Relaxed structures from a DFT study of an O vacancy near the interface of amorphous ZrO2 on amorphous Al2O3

They can include metastable forms and reference structures, such as a clean host or a free molecule. Learned potentials proposed many of the starting structures, and made any amorphous part.

A reaction's end (Al52HO157Zr40, charge +1), relaxed in r2SCAN:
250
Lattice="11 0 0 0 11 0 0 0 23.5601" pbc="T T T"
O 0.693 4.507 0.128
Zr 0 6.559 0.141
Al 3.258 7.129 0.092
Zr 4.617 2.241 0.423
Zr 1.107 9.466 0.386
O 9.603 3.085 0.513
O 3.707 5.402 0.549
O 7.069 7.271 0.455
O 2.304 0.146 0.573
Zr 8.128 1.77 0.816
O 10.089 8.289 1.035
Zr 8.024 8.919 1.081
Zr 4.483 9.972 1.056
O 1.646 7.541 1.272
O 4.364 7.758 1.423
O 8.607 10.921 1.401
O 7.416 4.996 1.559
O 0.851 1.941 1.658
O 6.307 9.819 1.786
Zr 5.334 5.777 1.871
O 4.332 1.057 1.989
O 4.99 3.655 2.004
O 10.205 5.862 2.094
Zr 0.006 3.804 2.151
O 0.752 9.811 2.39
O 6.957 1.598 2.565
O 3.32 9.851 2.715
Zr 2.09 0.593 2.76
Zr 10.628 8.053 3.041
O 1.616 4.315 3.083
O 8.509 8.936 3.124
Zr 2.97 7.916 3.272
Zr 8.282 5.336 3.36
O 3.941 6.123 3.383
O 6.657 6.71 3.352
Zr 7.432 10.786 3.5
Zr 5.207 2.36 3.584
O 9.497 3.607 3.561
O 1.23 7.072 3.941
O 9.121 0.756 4.148
O 3.327 1.56 4.123
O 6.943 3.916 4.203
O 9.383 6.939 4.383
O 1.004 0.75 4.471
O 6.043 9.534 4.459
Zr 2.691 4.961 4.612
O 4.418 3.863 4.729
Zr 7.458 7.939 4.861
Zr 8.366 2.504 5.006
O 10.878 8.967 4.957
O 6.553 1.384 5.093
O 3.439 8.378 5.173
Zr 10.418 10.848 5.495
O 8.43 9.748 5.615
O 1.837 3.37 5.66
O 7.492 5.982 5.709
Zr 2.386 1.388 5.978
Zr 5.822 4.717 6.017
Zr 10.942 7.146 6.019
O 1.625 5.894 6.155
Zr 4.795 9.443 6.163
O 4.209 0.416 6.309
O 10.035 1.942 6.285
O 10.207 5.19 6.295
O 4.18 5.9 6.445
O 7.718 3.473 6.694
O 6.53 8.31 6.669
O 1.349 10.837 6.763
Zr 0.751 4.119 7.196
O 4.897 3.229 7.255
O 1.117 8.064 7.434
Zr 5.774 1.399 7.548
Zr 8.478 5.29 7.486
O 9.342 7.4 7.607
Zr 7.853 9.673 7.575
O 9.965 10.446 7.563
O 7.817 0.804 7.729
Zr 2.903 6.889 7.679
O 1.528 2.295 7.927
O 6.436 5.27 8.015
O 3.77 8.735 7.987
O 5.857 10.332 7.969
Zr 9.614 1.571 8.261
O 10 3.728 8.401
Zr 0.793 9.855 8.427
O 1.553 5.436 8.54
O 3.989 0.996 8.887
Zr 5.14 4.182 9.116
O 6.191 2.386 9.351
O 4.112 6.034 9.431
O 8.648 5.639 9.515
O 8.433 9.312 9.529
O 0.026 0.673 9.562
Zr 4.334 10.051 9.566
Zr 2.226 1.772 9.788
O 3.219 3.618 9.759
O 2.21 10.422 9.842
Zr 9.494 7.495 9.884
O 0.105 8.689 10.02
O 9.084 2.171 10.181
O 5.838 8.496 10.18
O 2.323 7.407 10.276
Zr 9.653 4.121 10.463
Zr 2.15 5.329 10.482
O 0.855 3.65 10.601
O 5.82 10.953 10.744
O 10.736 6.029 11.024
Zr 4.511 7.257 11.076
O 5.453 4.003 11.206
Zr 7.291 9.619 11.201
Zr 5.573 1.885 11.276
Zr 10.174 0.878 11.503
O 3.628 1.534 11.475
Zr 1.59 8.97 11.535
O 3.707 9.108 11.471
O 8.521 7.808 11.632
O 1.181 1.482 11.855
O 8.045 4.314 11.898
O 8.185 0.385 11.954
O 3.309 5.934 12.185
O 6.185 6.51 12.226
O 10.898 10.103 12.248
O 10.18 3.124 12.433
Al 0.958 3.242 12.366
Al 6.401 4.749 12.476
Al 10.915 6.279 12.789
Al 2.708 1.205 12.966
O 1.174 7.508 13.002
O 6.372 2.033 13.108
O 0.972 4.886 13.132
Al 7.559 7.281 13.089
O 6.997 9.051 13.162
Al 8.988 4.154 13.39
O 2.067 10.443 13.357
O 9.297 5.976 13.547
Al 8.012 1.286 13.563
O 2.251 2.881 13.575
O 9.838 0.824 13.773
Al 2.764 6.564 13.785
O 4.187 0.601 13.897
Al 0.296 10.662 14.022
O 3.53 8.165 14.155
Al 3.512 9.961 14.402
O 8.586 2.811 14.451
O 4.436 5.9 14.643
Al 5.542 1.37 14.726
O 7.073 0.372 14.777
Al 1.599 4.072 14.842
Al 6.866 9.619 14.833
O 6.85 7.289 14.903
O 0.837 1.164 15.075
Al 10.225 2.111 15.074
Al 5.564 4.658 15.089
H 7.812 5.051 15.23
Al 4.897 7.544 15.207
O 10.809 3.868 15.348
O 1.997 5.811 15.27
O 5.184 9.45 15.413
O 10.751 9.641 15.359
O 5.225 2.965 15.455
O 8.207 9.172 15.887
O 2.924 10.636 15.941
O 8.316 5.304 16.057
Al 2.169 1.254 16.229
O 2.337 3.129 16.189
Al 8.176 7.369 16.181
O 9.958 7.07 16.342
O 9.601 1.23 16.475
Al 9.294 10.43 16.549
Al 10.231 5.175 16.552
O 5.173 0.869 16.73
Al 0.044 8.46 16.652
O 4.351 7.411 16.889
Al 2.221 6.226 17.004
O 5.851 4.861 17.055
Al 4.346 10.307 17.064
Al 5.443 2.539 17.196
O 1.608 7.908 17.321
O 7.196 2.809 17.542
O 0.669 5.478 17.517
Al 7.589 4.603 17.581
O 7.334 7.22 17.741
Al 8.499 1.669 17.755
O 10.341 9.698 17.796
O 8.015 10.99 17.836
O 2.489 1.479 17.931
Al 2.518 3.33 17.966
O 9.498 4.328 18.015
O 3.153 5.159 18.077
Al 5.606 7.72 18.057
O 5.596 9.49 18.164
O 3.049 10.059 18.39
O 4.378 3.127 18.542
Al 4.868 5.004 18.599
Al 2.157 8.656 18.846
Al 6.992 10.19 18.979
O 1.117 3.513 19.103
Al 0.139 5.046 19.214
O 9.121 2.059 19.326
O 7.611 5.106 19.288
O 5.296 6.607 19.366
Al 10.682 10.36 19.415
Al 2.665 0.475 19.462
Al 8.007 6.928 19.492
O 9.749 6.809 19.625
O 0.84 0.614 19.74
Al 8.804 3.825 19.788
O 7.68 8.796 19.773
O 0.687 8.972 19.802
O 1.136 6.228 20.136
O 3.044 7.919 20.154
O 6.678 0.429 20.264
O 2.72 2 20.448
Al 0.963 2.294 20.382
O 5.308 4.426 20.402
Al 3.95 3.21 20.574
Al 0.015 7.538 20.572
O 9.424 10.769 20.556
Al 8.247 1.276 20.722
O 10.248 4.243 20.717
O 3.718 10.629 20.778
Al 2.687 6.308 21.003
O 7.822 3.038 21.064
Al 5.676 6.058 21.169
O 7.255 6.901 21.208
O 2.959 4.52 21.34
Al 3.936 8.867 21.396
Al 5.252 0.274 21.451
Al 7.22 8.632 21.481
O 5.039 2.214 21.582
O 5.643 9.35 21.687
Al 6.353 3.439 21.849
O 4.297 6.945 21.938
O 0.41 2.404 22.085
O 0.024 8.055 22.27
Al 9.505 10.608 22.317
O 8.444 0.995 22.481
Al 10.31 3.846 22.549
O 6.31 5.045 22.592
O 1.922 6.352 22.647
O 8.383 9.283 22.613
O 9.373 5.488 22.922
O 3.088 8.916 23.048
Al 2.458 4.54 23.108
O 0.047 10.948 23.054
O 5.088 0.339 23.227
O 2.735 2.766 23.423
Al 1.243 1.525 23.482
O 6.562 2.681 23.5
Al 7.696 5.717 23.475

A reaction's end (Al52HO157Zr40, charge +1), relaxed in HSE06:
250
Lattice="11 0 0 0 11 0 0 0 23.5601" pbc="T T T"
Al 3.275 7.128 0.092
O 0.697 4.5 0.153
Zr 0.013 6.547 0.167
Zr 4.611 2.222 0.433
Zr 1.098 9.459 0.395
O 9.599 3.07 0.52
O 7.119 7.255 0.473
O 2.285 0.143 0.589
O 3.726 5.404 0.559
Zr 8.113 1.784 0.811
O 10.092 8.271 1.058
Zr 8.044 8.893 1.051
Zr 4.468 9.969 1.052
O 1.648 7.552 1.268
O 4.364 7.75 1.437
O 8.561 10.936 1.423
O 7.406 4.988 1.592
O 0.848 1.94 1.679
O 6.304 9.785 1.736
Zr 5.321 5.753 1.907
O 4.346 1.045 1.998
O 4.981 3.644 2.012
O 10.207 5.841 2.109
Zr 10.992 3.803 2.168
O 0.74 9.807 2.384
O 6.959 1.617 2.602
O 3.304 9.847 2.699
Zr 2.062 0.576 2.767
O 1.583 4.311 3.112
Zr 10.64 8.05 3.067
O 8.493 8.934 3.11
Zr 2.972 7.909 3.249
Zr 8.281 5.34 3.384
O 3.92 6.116 3.382
O 6.653 6.688 3.383
Zr 7.419 10.769 3.386
Zr 5.168 2.371 3.604
O 9.472 3.586 3.563
O 1.25 7.074 3.909
O 3.282 1.576 4.115
O 6.954 3.94 4.224
O 9.015 0.691 4.255
O 9.393 6.948 4.391
O 0.97 0.718 4.473
O 6.099 9.609 4.477
Zr 2.667 4.965 4.616
O 4.417 3.904 4.706
Zr 7.471 7.949 4.88
Zr 8.338 2.498 5.023
O 10.918 8.955 4.962
O 3.483 8.385 5.134
O 6.439 1.513 5.191
Zr 10.397 10.812 5.539
O 1.826 3.389 5.675
O 7.524 6 5.734
O 8.532 9.575 5.706
Zr 2.322 1.394 5.963
Zr 5.851 4.748 5.989
Zr 10.92 7.149 6.069
Zr 4.787 9.456 6.146
O 1.618 5.925 6.157
O 4.135 0.417 6.309
O 10.025 1.941 6.285
O 10.224 5.181 6.316
O 4.177 5.896 6.471
O 7.759 3.489 6.7
O 6.5 8.337 6.655
O 1.279 10.866 6.787
O 4.894 3.269 7.197
Zr 0.761 4.136 7.227
Zr 5.747 1.42 7.425
O 1.118 8.097 7.445
Zr 8.513 5.258 7.541
O 7.782 0.819 7.643
Zr 7.811 9.715 7.584
O 9.922 10.473 7.6
Zr 2.902 6.905 7.658
O 9.423 7.283 7.693
O 1.581 2.323 7.928
O 5.823 10.37 7.933
O 6.451 5.287 7.98
O 3.785 8.737 7.964
Zr 9.56 1.62 8.249
O 10.041 3.745 8.445
O 1.585 5.464 8.539
Zr 0.739 9.875 8.453
O 3.999 1.003 8.913
Zr 5.117 4.23 9.017
O 6.165 2.417 9.223
O 4.113 6.065 9.449
O 10.992 0.738 9.533
O 8.38 9.265 9.488
Zr 4.324 10.049 9.533
O 8.604 5.569 9.595
Zr 2.273 1.78 9.775
O 3.24 3.641 9.779
O 2.197 10.422 9.808
Zr 9.482 7.447 9.905
O 0.075 8.707 10.046
O 8.962 2.209 10.129
O 5.795 8.5 10.205
O 2.325 7.412 10.33
Zr 2.175 5.336 10.472
O 0.838 3.75 10.637
Zr 9.65 4.071 10.597
O 5.834 10.954 10.704
Zr 5.615 1.889 11.098
O 5.631 4.052 11.052
O 10.653 6.081 11.087
Zr 4.47 7.293 11.1
Zr 7.298 9.621 11.189
O 3.682 9.143 11.449
Zr 10.194 0.884 11.466
O 3.711 1.611 11.466
O 8.461 7.854 11.592
Zr 1.577 8.984 11.552
O 1.292 1.464 11.743
O 8.208 0.38 11.917
Al 6.553 4.824 12.245
O 3.281 5.904 12.2
O 10.188 2.779 12.265
O 8.25 4.476 12.261
O 6.198 6.53 12.268
O 10.949 10.135 12.286
Al 0.902 3.198 12.359
Al 10.835 6.313 12.844
Al 2.733 1.231 12.915
O 6.44 2.202 12.947
O 1.177 7.485 13.013
Al 7.597 7.359 13.117
O 0.727 4.815 13.2
O 6.997 9.1 13.167
O 2.112 10.477 13.385
Al 8.094 1.38 13.486
O 2.211 2.897 13.55
O 9.193 6.339 13.689
O 9.812 0.783 13.828
Al 2.758 6.598 13.781
O 4.227 0.668 13.855
H 6.628 4.621 14.059
Al 8.622 4.581 14.117
O 3.581 8.178 14.115
Al 0.309 10.684 14.051
Al 5.609 1.554 14.414
Al 3.575 10.009 14.415
O 8.607 2.847 14.455
O 4.479 5.87 14.606
O 7.024 0.497 14.672
Al 1.532 4.076 14.835
Al 6.863 9.741 14.813
O 6.822 7.254 14.882
O 0.832 1.19 15.085
Al 10.202 2.118 15.079
O 2.015 5.807 15.242
Al 4.949 7.555 15.157
O 10.784 3.869 15.419
Al 5.423 4.671 15.361
O 5.2 9.487 15.389
O 10.789 9.642 15.386
O 5.272 2.91 15.509
O 8.203 9.191 15.821
O 8.4 5.194 15.918
O 3.01 10.725 15.944
Al 8.196 7.335 16.091
Al 2.172 1.294 16.226
O 2.354 3.16 16.171
O 9.964 7.082 16.387
O 9.598 1.222 16.483
Al 9.312 10.42 16.539
Al 10.222 5.196 16.603
Al 0.05 8.461 16.681
O 4.372 7.371 16.82
Al 2.232 6.227 16.991
O 5.866 4.905 17.076
Al 4.334 10.3 17.148
O 5.235 0.778 17.212
Al 5.489 2.438 17.293
O 1.62 7.904 17.334
O 7.228 2.846 17.519
Al 7.655 4.645 17.503
O 0.692 5.483 17.526
Al 8.481 1.65 17.746
O 7.366 7.158 17.675
O 10.345 9.704 17.807
O 8.009 10.969 17.813
O 2.46 1.513 17.931
Al 2.518 3.356 17.964
Al 5.626 7.644 17.998
O 9.536 4.36 18.069
O 3.181 5.164 18.05
O 5.564 9.384 18.176
O 2.987 10.054 18.396
O 4.393 3.157 18.558
Al 4.884 4.983 18.639
Al 2.127 8.644 18.877
Al 6.933 10.193 18.928
O 1.135 3.533 19.125
Al 0.124 5.045 19.224
O 7.593 5.097 19.246
O 9.09 2.053 19.316
O 5.301 6.593 19.351
Al 10.676 10.368 19.423
Al 2.657 0.487 19.45
Al 8.005 6.921 19.461
O 9.742 6.792 19.651
O 7.678 8.804 19.716
O 0.835 0.622 19.751
Al 8.781 3.821 19.778
O 0.656 8.963 19.824
O 1.124 6.22 20.164
O 3.025 7.912 20.178
O 6.67 0.408 20.263
Al 0.969 2.303 20.391
O 5.3 4.433 20.439
O 2.724 1.998 20.451
Al 3.943 3.211 20.595
Al 0 7.525 20.599
O 9.422 10.784 20.564
Al 8.228 1.271 20.714
O 10.232 4.209 20.73
O 3.716 10.623 20.764
Al 2.678 6.302 21.024
O 7.796 3.028 21.052
Al 5.691 6.07 21.176
O 7.251 6.926 21.174
Al 5.244 0.266 21.444
O 2.953 4.517 21.361
Al 7.228 8.659 21.424
Al 3.939 8.868 21.394
O 5.034 2.216 21.6
O 5.644 9.35 21.677
Al 6.347 3.445 21.856
O 4.299 6.942 21.941
O 0.426 2.4 22.104
O 0.031 8.029 22.301
Al 9.497 10.625 22.317
O 8.432 1.006 22.488
Al 10.318 3.839 22.559
O 6.351 5.054 22.589
O 8.377 9.292 22.597
O 1.928 6.34 22.674
O 9.39 5.477 22.949
Al 2.465 4.538 23.13
O 3.1 8.921 23.06
O 0.029 10.933 23.078
O 5.055 0.332 23.223
Al 1.242 1.531 23.506
O 6.548 2.68 23.514
O 2.743 2.766 23.45
Al 7.718 5.691 23.514

A reaction's end (Al52HO157Zr40, charge +1), relaxed in HSE06:
250
Lattice="11 0 0 0 11 0 0 0 23.5601" pbc="T T T"
Al 3.284 7.118 0.085
O 0.703 4.492 0.156
Zr 0.018 6.535 0.172
Zr 4.618 2.224 0.43
Zr 1.094 9.446 0.386
O 9.602 3.061 0.52
O 7.101 7.229 0.497
O 2.286 0.129 0.586
O 3.737 5.397 0.554
Zr 8.112 1.775 0.805
Zr 8.031 8.876 1.04
Zr 4.46 9.968 1.048
O 10.079 8.257 1.056
O 1.641 7.541 1.276
O 4.358 7.746 1.438
O 8.55 10.923 1.418
O 7.41 4.971 1.596
O 0.85 1.931 1.676
O 6.296 9.774 1.73
Zr 5.33 5.757 1.904
O 4.34 1.043 1.996
O 4.983 3.643 2.016
O 10.209 5.83 2.111
Zr 10.987 3.791 2.167
O 0.736 9.798 2.38
O 6.953 1.609 2.603
O 3.304 9.84 2.706
Zr 2.059 0.567 2.762
O 1.584 4.301 3.105
Zr 10.636 8.048 3.06
O 8.486 8.924 3.103
Zr 2.969 7.903 3.254
Zr 8.28 5.334 3.385
O 3.919 6.112 3.383
O 6.652 6.686 3.38
Zr 7.415 10.755 3.372
Zr 5.163 2.365 3.601
O 9.467 3.58 3.563
O 1.244 7.069 3.921
O 3.276 1.57 4.114
O 9.006 0.691 4.239
O 6.947 3.937 4.223
O 9.391 6.947 4.389
O 0.96 0.72 4.463
O 6.085 9.608 4.472
Zr 2.662 4.955 4.606
O 4.406 3.891 4.718
Zr 7.466 7.946 4.877
Zr 8.326 2.491 5.016
O 10.909 8.958 4.956
O 6.423 1.524 5.207
O 3.475 8.374 5.154
Zr 10.385 10.818 5.525
O 1.806 3.391 5.674
O 7.521 5.996 5.725
O 8.517 9.587 5.692
Zr 2.314 1.401 5.955
Zr 5.851 4.73 5.994
Zr 10.928 7.148 6.054
Zr 4.783 9.466 6.144
O 1.629 5.917 6.163
O 4.122 0.426 6.324
O 10.007 1.928 6.276
O 10.239 5.178 6.309
O 4.19 5.901 6.466
O 7.748 3.491 6.695
O 6.493 8.341 6.651
O 1.269 10.875 6.776
O 4.888 3.287 7.23
Zr 0.772 4.144 7.244
Zr 5.738 1.434 7.441
O 1.13 8.098 7.432
Zr 8.519 5.259 7.517
Zr 2.92 6.907 7.622
Zr 7.802 9.725 7.574
O 9.913 10.474 7.593
O 7.773 0.826 7.653
O 9.431 7.287 7.665
O 1.597 2.334 7.934
O 5.814 10.373 7.93
O 6.449 5.301 7.977
O 3.783 8.732 7.979
Zr 9.561 1.62 8.247
O 10.044 3.737 8.432
Zr 0.728 9.877 8.43
O 1.602 5.489 8.563
O 4.01 1.01 8.943
Zr 5.148 4.259 9.055
O 6.179 2.442 9.234
O 0.006 0.746 9.526
O 4.098 6.086 9.506
O 8.364 9.248 9.471
Zr 4.335 10.048 9.543
O 8.594 5.574 9.552
Zr 2.273 1.794 9.791
O 3.256 3.646 9.792
O 2.187 10.406 9.809
Zr 9.464 7.44 9.88
O 0.071 8.703 10.017
O 8.965 2.194 10.13
O 5.771 8.493 10.229
Zr 2.186 5.323 10.484
O 2.295 7.382 10.502
O 0.852 3.759 10.641
Zr 9.61 4.079 10.601
O 5.859 10.957 10.688
Zr 5.6 1.892 11.092
O 5.602 4.043 11.104
O 10.593 6.065 11.075
Zr 4.454 7.317 11.164
Zr 7.309 9.617 11.189
Zr 10.196 0.913 11.464
O 3.699 1.599 11.478
Zr 1.557 9.059 11.513
O 3.678 9.18 11.47
O 8.432 7.82 11.57
O 1.289 1.478 11.76
O 8.242 0.341 11.928
O 8.234 4.455 12.181
O 10.195 2.805 12.268
O 6.131 6.503 12.294
O 10.943 10.157 12.269
Al 0.895 3.239 12.371
Al 6.52 4.761 12.37
O 3.278 5.925 12.376
Al 10.69 6.309 12.825
Al 2.721 1.242 12.933
O 6.464 2.121 12.927
O 0.956 7.57 13.029
Al 7.552 7.322 13.101
O 6.98 9.068 13.146
O 0.74 4.897 13.198
O 2.107 10.456 13.389
Al 8.112 1.338 13.506
O 2.219 2.94 13.538
H 4.362 5.582 13.717
O 9.082 6.324 13.691
Al 2.378 6.738 13.715
O 9.835 0.786 13.831
O 4.212 0.655 13.859
Al 0.311 10.68 14.047
Al 8.394 4.559 14.12
O 3.493 8.105 14.142
Al 5.632 1.493 14.39
Al 3.568 9.992 14.422
O 8.625 2.828 14.46
O 7.033 0.427 14.671
O 4.638 5.712 14.651
Al 6.862 9.663 14.81
Al 1.581 4.086 14.854
O 6.786 7.286 14.904
O 0.87 1.189 15.059
Al 10.23 2.13 15.078
Al 4.912 7.526 15.148
Al 5.841 4.529 15.228
O 2.077 5.828 15.231
O 5.17 9.434 15.336
O 10.856 3.844 15.444
O 10.806 9.641 15.39
O 5.371 2.808 15.53
O 8.223 9.164 15.82
O 8.432 5.191 15.958
O 3.041 10.737 15.957
Al 8.215 7.303 16.079
Al 2.185 1.302 16.226
O 2.407 3.151 16.166
O 9.994 7.071 16.364
O 9.639 1.211 16.482
Al 9.324 10.406 16.535
Al 10.267 5.183 16.592
Al 0.065 8.453 16.685
O 4.335 7.268 16.794
O 5.927 4.859 17.043
Al 2.321 6.248 16.991
Al 4.308 10.32 17.201
Al 5.542 2.408 17.312
O 1.642 7.911 17.334
O 5.291 0.733 17.378
Al 7.693 4.646 17.539
O 0.748 5.493 17.504
O 7.281 2.835 17.556
O 7.373 7.134 17.663
Al 8.532 1.638 17.756
O 10.358 9.693 17.809
O 8.027 10.964 17.802
O 2.476 1.507 17.932
Al 2.553 3.352 17.958
Al 5.622 7.59 17.958
O 9.594 4.373 18.094
O 3.205 5.145 18.07
O 5.54 9.325 18.122
O 2.969 10.054 18.415
O 4.422 3.136 18.554
Al 4.92 4.948 18.602
Al 2.118 8.639 18.891
Al 6.882 10.212 18.871
O 1.161 3.526 19.112
Al 0.163 5.033 19.195
O 9.137 2.039 19.331
O 7.631 5.096 19.271
O 5.315 6.561 19.325
Al 10.678 10.365 19.426
Al 2.651 0.492 19.463
Al 8.002 6.939 19.457
O 9.732 6.838 19.661
O 7.634 8.823 19.679
O 0.832 0.626 19.752
Al 8.817 3.813 19.793
O 0.663 8.968 19.844
O 1.125 6.223 20.158
O 3.037 7.904 20.172
O 6.668 0.4 20.253
Al 0.967 2.311 20.39
O 5.321 4.417 20.432
O 2.725 2 20.457
Al 3.955 3.207 20.587
Al 0.001 7.526 20.608
O 9.423 10.764 20.57
Al 8.234 1.252 20.707
O 10.27 4.201 20.737
O 3.715 10.621 20.768
O 7.815 3.012 21.049
Al 2.686 6.292 21.016
Al 5.701 6.062 21.161
O 7.243 6.948 21.164
Al 5.245 0.266 21.443
O 2.965 4.511 21.359
Al 7.219 8.683 21.39
Al 3.94 8.864 21.392
O 5.041 2.209 21.599
O 5.638 9.356 21.686
Al 6.358 3.439 21.84
O 4.308 6.934 21.932
O 0.432 2.388 22.109
O 0.047 8.028 22.314
Al 9.493 10.61 22.321
O 8.425 0.99 22.487
Al 10.33 3.829 22.561
O 6.37 5.049 22.574
O 8.368 9.276 22.59
O 1.935 6.331 22.671
O 9.395 5.47 22.951
Al 2.473 4.531 23.126
O 3.099 8.909 23.058
O 0.024 10.922 23.084
O 5.055 0.332 23.226
Al 1.248 1.522 23.505
O 6.554 2.681 23.509
O 2.749 2.76 23.451
Al 7.722 5.677 23.518
